Relaxed structures from a DFT study of the etch step (*Si)2(*SiCl)Si• + CH3Cl(g) → (*Si)2(*SiCl)SiCl + CH3(g) (the dangling bond taking Cl from CH3Cl) on Si(100)-(2×1), with one Cl on each dimer atom

They can include metastable forms and reference structures, such as a clean host or a free molecule. Learned potentials proposed many of the starting structures, and made any amorphous part.

A slab (CCl8H19Si56), relaxed in r2SCAN+rVV10 with the first 32 atoms held:
84
Lattice="10.8715 0 0 0 10.8715 0 0 0 27.5" pbc="T T F"
H 0.805 0.805 6.004
H 6.24 0.804 6
H 1.913 1.913 6.004
H 7.35 1.914 6
H 3.523 3.523 6.004
H 8.958 3.522 6
H 4.63 4.63 6.004
H 10.068 4.632 6
H 0.804 6.24 6
H 6.241 6.241 6.004
H 1.914 7.35 6
H 7.348 7.348 6.004
H 3.522 8.958 6
H 8.959 8.959 6.004
H 4.632 10.068 6
H 10.066 10.066 6.004
Si 0 0 6.927
Si 5.436 0 6.927
Si 2.718 2.718 6.927
Si 8.154 2.718 6.927
Si 0 5.436 6.927
Si 5.436 5.436 6.927
Si 2.718 8.154 6.927
Si 8.154 8.154 6.927
Si 4.077 1.359 8.286
Si 9.513 1.359 8.286
Si 1.359 4.077 8.286
Si 6.795 4.077 8.286
Si 4.077 6.795 8.286
Si 9.513 6.795 8.286
Si 1.359 9.513 8.286
Si 6.795 9.513 8.286
Si 8.132 0.021 9.641
Si 5.45 2.703 9.642
Si 10.855 2.735 9.64
Si 8.174 5.417 9.639
Si 2.699 5.455 9.642
Si 0.018 8.135 9.64
Si 5.418 8.173 9.639
Si 2.737 10.851 9.641
Si 1.352 1.349 10.929
Si 4.075 4.083 10.934
Si 6.806 6.806 10.925
Si 9.512 9.513 10.923
Si 6.788 1.36 11.068
Si 9.512 4.073 11.063
Si 1.36 6.795 11.068
Si 4.077 9.511 11.066
Si 2.72 2.722 12.24
Si 5.439 5.44 12.234
Si 8.158 8.161 12.235
Si 10.867 10.864 12.233
Si 8.155 2.718 12.452
Si 10.858 5.445 12.452
Si 2.709 8.163 12.458
Si 5.432 10.865 12.46
Si 9.556 1.275 13.7
Si 3.996 1.404 13.708
Si 1.383 3.999 13.699
Si 6.752 4.16 13.697
Si 4.153 6.758 13.702
Si 9.444 6.865 13.713
Si 6.864 9.452 13.712
Si 1.286 9.578 13.72
Si 3.292 4.844 14.674
Si 2.195 0.507 14.915
Si 0.473 2.192 14.889
Si 4.97 3.191 14.857
Si 7.656 5.949 14.915
Si 5.957 7.657 14.912
Si 10.359 8.661 14.905
Si 8.654 10.359 14.914
Cl 5.5 2.721 16.813
Cl 10.797 2.725 16.82
Cl 0.005 8.156 16.849
Cl 2.694 0.068 16.879
Cl 8.14 5.452 16.864
Cl 5.433 8.154 16.852
Cl 8.16 10.861 16.858
Cl 2.783 5.632 17.015
H 2.679 3.317 17.539
C 2.702 4.22 18.14
H 1.785 4.341 18.706
H 3.592 4.269 18.757

A slab (CCl8H19Si56), relaxed in r2SCAN+rVV10 with the first 32 atoms held:
84
Lattice="10.8715 0 0 0 10.8715 0 0 0 27.5" pbc="T T F"
H 0.805 0.805 6.004
H 6.24 0.804 6
H 1.913 1.913 6.004
H 7.35 1.914 6
H 3.523 3.523 6.004
H 8.958 3.522 6
H 4.63 4.63 6.004
H 10.068 4.632 6
H 0.804 6.24 6
H 6.241 6.241 6.004
H 1.914 7.35 6
H 7.348 7.348 6.004
H 3.522 8.958 6
H 8.959 8.959 6.004
H 4.632 10.068 6
H 10.066 10.066 6.004
Si 0 0 6.927
Si 5.436 0 6.927
Si 2.718 2.718 6.927
Si 8.154 2.718 6.927
Si 0 5.436 6.927
Si 5.436 5.436 6.927
Si 2.718 8.154 6.927
Si 8.154 8.154 6.927
Si 4.077 1.359 8.286
Si 9.513 1.359 8.286
Si 1.359 4.077 8.286
Si 6.795 4.077 8.286
Si 4.077 6.795 8.286
Si 9.513 6.795 8.286
Si 1.359 9.513 8.286
Si 6.795 9.513 8.286
Si 8.132 0.022 9.639
Si 5.446 2.704 9.645
Si 10.854 2.735 9.643
Si 8.177 5.415 9.635
Si 2.701 5.452 9.641
Si 0.022 8.13 9.637
Si 5.416 8.174 9.64
Si 2.735 10.858 9.64
Si 1.352 1.353 10.937
Si 4.067 4.079 10.944
Si 6.808 6.799 10.917
Si 9.512 9.509 10.912
Si 6.79 1.362 11.066
Si 9.509 4.074 11.065
Si 1.363 6.79 11.067
Si 4.077 9.522 11.062
Si 5.451 5.432 12.228
Si 8.158 8.16 12.221
Si 10.866 10.853 12.224
Si 2.709 2.728 12.264
Si 2.714 8.167 12.445
Si 5.432 0.003 12.458
Si 8.152 2.719 12.455
Si 10.859 5.443 12.454
Si 9.564 1.273 13.685
Si 4.003 1.414 13.721
Si 1.368 4.007 13.736
Si 6.745 4.149 13.715
Si 4.179 6.777 13.673
Si 9.445 6.87 13.701
Si 6.871 9.457 13.693
Si 1.289 9.571 13.71
Si 3.289 4.891 14.658
Si 2.211 0.485 14.909
Si 0.481 2.158 14.9
Si 4.941 3.217 14.887
Si 7.667 5.945 14.904
Si 5.98 7.663 14.901
Si 10.354 8.668 14.897
Si 8.653 10.368 14.9
Cl 8.112 0.001 16.83
Cl 8.186 5.433 16.844
Cl 5.493 8.176 16.847
Cl 10.769 2.528 16.858
Cl 5.341 2.821 16.883
Cl 2.909 5.949 16.855
Cl 10.837 8.168 16.858
Cl 2.706 10.866 16.857
H 0.721 5.196 17.366
C 1.668 5.14 17.891
H 1.995 4.119 18.049
H 1.654 5.717 18.811

A slab (CCl8H19Si56, net moment 1 μB), relaxed in r2SCAN+rVV10 with the first 32 atoms held:
84
Lattice="10.8715 0 0 0 10.8715 0 0 0 27.5" pbc="T T F"
H 0.805 0.805 6.004
H 6.24 0.804 6
H 1.913 1.913 6.004
H 7.35 1.914 6
H 3.523 3.523 6.004
H 8.958 3.522 6
H 4.63 4.63 6.004
H 10.068 4.632 6
H 0.804 6.24 6
H 6.241 6.241 6.004
H 1.914 7.35 6
H 7.348 7.348 6.004
H 3.522 8.958 6
H 8.959 8.959 6.004
H 4.632 10.068 6
H 10.066 10.066 6.004
Si 0 0 6.927
Si 5.436 0 6.927
Si 2.718 2.718 6.927
Si 8.154 2.718 6.927
Si 0 5.436 6.927
Si 5.436 5.436 6.927
Si 2.718 8.154 6.927
Si 8.154 8.154 6.927
Si 4.077 1.359 8.286
Si 9.513 1.359 8.286
Si 1.359 4.077 8.286
Si 6.795 4.077 8.286
Si 4.077 6.795 8.286
Si 9.513 6.795 8.286
Si 1.359 9.513 8.286
Si 6.795 9.513 8.286
Si 8.13 0.024 9.643
Si 5.454 2.701 9.645
Si 10.851 2.738 9.642
Si 8.179 5.412 9.642
Si 2.696 5.458 9.643
Si 0.02 8.134 9.643
Si 5.416 8.174 9.642
Si 2.741 10.847 9.641
Si 1.359 1.355 10.919
Si 4.073 4.08 10.929
Si 6.798 6.794 10.918
Si 9.511 9.515 10.924
Si 6.793 1.363 11.078
Si 9.514 4.074 11.078
Si 1.357 6.796 11.076
Si 4.079 9.511 11.077
Si 10.869 0.005 12.244
Si 2.71 2.721 12.245
Si 5.433 5.444 12.245
Si 8.15 8.155 12.242
Si 5.433 0.004 12.474
Si 8.151 2.72 12.478
Si 0.001 5.435 12.474
Si 2.717 8.154 12.472
Si 9.577 1.297 13.732
Si 4.003 1.428 13.722
Si 1.431 4.021 13.73
Si 6.723 4.147 13.724
Si 4.131 6.725 13.726
Si 9.443 6.859 13.721
Si 6.861 9.454 13.726
Si 1.293 9.581 13.72
Si 2.207 0.508 14.936
Si 0.503 2.226 14.937
Si 4.915 3.234 14.928
Si 3.226 4.93 14.928
Si 7.64 5.948 14.932
Si 5.928 7.657 14.925
Si 10.373 8.65 14.929
Si 8.664 10.363 14.941
Cl 5.466 2.671 16.844
Cl 2.7 0.007 16.874
Cl 0.034 2.747 16.877
Cl 8.114 5.461 16.883
Cl 0.024 8.12 16.853
Cl 5.421 8.146 16.868
Cl 8.179 10.847 16.885
Cl 2.555 5.74 18.06
H 4.905 5.49 18.188
C 4.093 5.371 18.898
H 4.043 4.348 19.258
H 4.195 6.073 19.72
